Relaxed crystal structures

KAlF4 (Pnma), relaxed in r2SCAN:
{"group": "Pnma", "cell": {"a": 8.242, "b": 7.265, "c": 11.879}, "sites": [["K", "4c", 0.0716, 0.25, 0.1037], ["K", "4c", 0.1304, 0.25, 0.7477], ["Al", "8d", 0.1308, 0.4972, 0.4169], ["F", "4c", 0.1371, 0.25, 0.4246], ["F", "4c", 0.3872, 0.25, 0.9158], ["F", "8d", 0.0968, 0.5077, 0.5716], ["F", "8d", 0.1196, 0, 0.27], ["F", "8d", 0.1594, 0.0168, 0.9297]]}

NaAlF4 (P21/c), relaxed in r2SCAN:
{"group": "P2_1/c", "cell": {"a": 5.722, "b": 4.741, "c": 5.265, "beta": 106.78}, "sites": [["Al", "2a", 0, 0, 0], ["Na", "2d", 0.5, 0, 0.5], ["F", "4e", 0.0958, 0.2249, 0.3005], ["F", "4e", 0.2966, 0.866, 0.0884]]}

KAlF4 (R-3m), no spin, relaxed in r2SCAN:
{"group": "R-3m", "cell": {"a": 7.156, "c": 19.292}, "sites": [["Al", "9e", 0.5, 0, 0], ["K", "9d", 0.5, 0, 0.5], ["F", "18h", 0.5065, 0.4935, 0.0909], ["F", "18h", 0.2104, 0.7896, 0.0022]]}

NaAlF4 (Pnma), relaxed in r2SCAN:
{"group": "Pnma", "cell": {"a": 6.571, "b": 6.989, "c": 12.141}, "sites": [["Na", "4c", 0.087, 0.25, 0.1234], ["Na", "4c", 0.8587, 0.25, 0.8409], ["Al", "8d", 0.1453, 0.5009, 0.4071], ["F", "4c", 0.2047, 0.25, 0.4399], ["F", "4c", 0.4331, 0.25, 0.8834], ["F", "8d", 0.1277, 0.5459, 0.561], ["F", "8d", 0.1258, 0.04, 0.2673], ["F", "8d", 0.0988, 0.0559, 0.9112]]}

NaAlF4 (P21/m), relaxed in r2SCAN:
{"group": "P2_1/m", "cell": {"a": 6.965, "b": 7.044, "c": 5.435, "beta": 90.51}, "sites": [["Al", "2a", 0, 0, 0], ["Al", "2b", 0.5, 0, 0], ["Na", "2e", 0.1733, 0.25, 0.5192], ["Na", "2e", 0.6748, 0.25, 0.4794], ["F", "4f", 0.2506, 0.0233, 0.1109], ["F", "2e", 0.0009, 0.25, 0.8962], ["F", "2e", 0.545, 0.25, 0.0839], ["F", "4f", 0.926, 0.0649, 0.2935], ["F", "4f", 0.5683, 0.9344, 0.2967]]}
